Relaxed structures from a DFT study of a free-standing (001) film of 8 cation layers cut from β (C2/m) Ga2O3; indexed on a 12.2 × 3.0 × 5.8 Å cell, bare

They can include metastable forms, forms that only their symmetry keeps from distorting, and reference structures, such as a clean host or a free molecule. Many lattices were held, and may come from another functional. Learned potentials proposed many of the starting structures, and made any amorphous part.

A film (16 Ga and 24 O atoms), relaxed in r2SCAN+rVV10:
40
Lattice="3.0421 0 0 1.521 6.1232 0 0 0 36.6" pbc="T T F"
O 3.038 1.405 6.996
Ga 1.517 0.968 7.758
O 3.038 5.177 8.185
Ga 1.518 4.308 9.002
O 1.519 2.336 9.327
O 3.041 4.185 10.419
Ga 3.041 2.298 10.742
O 3.042 0.356 10.887
Ga 3.042 5.652 11.528
O 1.521 2.424 11.986
O 3.043 5.136 13.277
Ga 1.522 2.186 13.787
O 3.043 1.207 14.141
Ga 1.522 5.436 14.461
O 1.523 3.536 15.095
O 3.044 5.58 15.85
Ga 3.045 3.688 16.511
O 3.046 1.787 16.866
Ga 1.525 0.79 17.159
O 1.524 4.053 17.669
O 1.526 0.31 18.932
Ga 1.525 3.573 19.441
O 3.046 2.576 19.735
Ga 3.047 0.675 20.09
O 1.527 4.906 20.751
O 1.528 0.827 21.506
Ga 3.049 5.05 22.14
O 3.051 3.156 22.46
Ga 1.53 2.177 22.814
O 1.529 5.351 23.323
O 1.53 1.942 24.615
Ga 1.531 4.838 25.073
O 3.051 4.011 25.714
Ga 3.051 2.07 25.859
O 3.051 0.182 26.182
O 1.529 2.032 27.274
Ga 1.53 0.061 27.598
O 1.529 5.316 28.416
Ga 1.529 3.402 28.842
O 3.05 2.964 29.604

A film (16 Ga and 24 O atoms), relaxed in r2SCAN+rVV10:
40
Lattice="3.0421 0 0 1.521 6.1232 0 0 0 36" pbc="T T F"
O 3.035 6.018 6.978
O 1.515 3.389 7.108
Ga 1.513 1.539 7.636
Ga 3.036 4.364 7.684
O 3.034 1.769 8.665
O 3.044 4.226 9.616
Ga 3.043 2.422 10.411
O 3.045 0.452 10.814
Ga 3.045 5.547 10.909
O 1.522 2.707 11.473
O 3.045 4.995 12.692
Ga 1.524 2.164 13.262
O 3.045 1.181 13.536
Ga 1.523 5.377 13.831
O 1.524 3.499 14.553
O 3.045 5.561 15.245
Ga 3.045 3.678 15.947
O 3.044 1.766 16.279
Ga 1.523 0.763 16.565
O 1.524 4.047 17.101
O 1.525 0.29 18.341
Ga 1.524 3.549 18.867
O 3.045 2.552 19.15
Ga 3.046 0.651 19.499
O 1.526 4.886 20.169
O 1.526 0.806 20.919
Ga 3.048 5.032 21.557
O 3.048 3.137 21.873
Ga 1.527 2.157 22.228
O 1.527 5.332 22.741
O 1.527 1.923 24.03
Ga 1.527 4.817 24.49
O 3.048 3.99 25.132
Ga 3.048 2.049 25.275
O 3.048 0.162 25.598
O 1.526 2.011 26.691
Ga 1.525 0.04 27.015
O 1.524 5.295 27.833
Ga 1.525 3.381 28.261
O 3.046 2.942 29.022

A film (16 Ga and 24 O atoms), relaxed in r2SCAN+rVV10:
40
Lattice="3.0421 0 0 1.521 6.1232 0 0 0 35.8" pbc="T T F"
O 1.526 3.029 6.993
O 3.049 0.13 7.524
Ga 1.528 1.306 7.641
Ga 1.529 4.378 8.203
O 1.532 1.867 9.395
O 3.051 4.373 9.402
Ga 3.054 2.087 10.523
O 3.052 0.201 10.909
Ga 3.052 5.338 11.079
O 1.532 2.759 11.655
O 3.052 4.955 12.886
Ga 1.532 2.214 13.423
O 3.053 1.19 13.659
Ga 1.531 5.397 14.016
O 1.531 3.513 14.756
O 3.052 5.583 15.414
Ga 3.051 3.696 16.135
O 3.051 1.782 16.454
Ga 1.53 0.782 16.736
O 1.53 4.068 17.292
O 1.529 0.295 18.508
Ga 1.529 3.581 19.063
O 3.05 2.581 19.345
Ga 3.05 0.668 19.665
O 1.529 4.903 20.385
O 1.529 0.85 21.043
Ga 3.049 5.09 21.783
O 3.049 3.173 22.14
Ga 1.528 2.149 22.376
O 1.528 5.533 22.913
O 1.529 1.605 24.146
Ga 1.528 5.153 24.72
O 3.049 4.166 24.89
Ga 3.05 2.279 25.276
O 1.528 2.5 26.404
O 1.527 6.118 26.397
Ga 3.048 6.115 27.597
Ga 1.525 3.063 28.158
O 3.047 4.239 28.274
O 1.532 1.34 28.807

A film (16 Ga and 24 O atoms), relaxed in r2SCAN+rVV10:
40
Lattice="3.0421 0 0 1.521 6.1232 0 0 0 35.5" pbc="T T F"
O 0.679 0.262 7.025
O 2.763 3.136 6.991
Ga 2.221 1.216 7.31
Ga 1.305 3.734 8.024
O 1.559 2.021 8.965
O 3.06 4.221 9.38
Ga 3.049 2.258 10.255
O 3.062 0.344 10.513
Ga 3.065 5.478 10.769
O 1.525 2.719 11.392
O 3.049 5.035 12.564
Ga 1.524 2.198 13.153
O 3.045 1.193 13.401
Ga 1.528 5.405 13.717
O 1.526 3.532 14.45
O 3.047 5.589 15.125
Ga 3.047 3.712 15.842
O 3.048 1.798 16.161
Ga 1.527 0.794 16.439
O 1.526 4.079 16.997
O 1.527 0.31 18.211
Ga 1.526 3.595 18.769
O 3.047 2.596 19.051
Ga 3.048 0.683 19.367
O 1.527 4.919 20.088
O 1.527 0.865 20.746
Ga 3.049 5.105 21.485
O 3.049 3.189 21.842
Ga 1.527 2.165 22.078
O 1.528 5.546 22.615
O 1.528 1.618 23.846
Ga 1.529 5.162 24.422
O 3.05 4.175 24.591
Ga 3.05 2.288 24.978
O 0.006 0.005 26.098
O 1.529 2.509 26.106
Ga 1.527 0.003 27.297
Ga 1.529 3.073 27.86
O 3.05 4.249 27.974
O 1.53 1.35 28.509
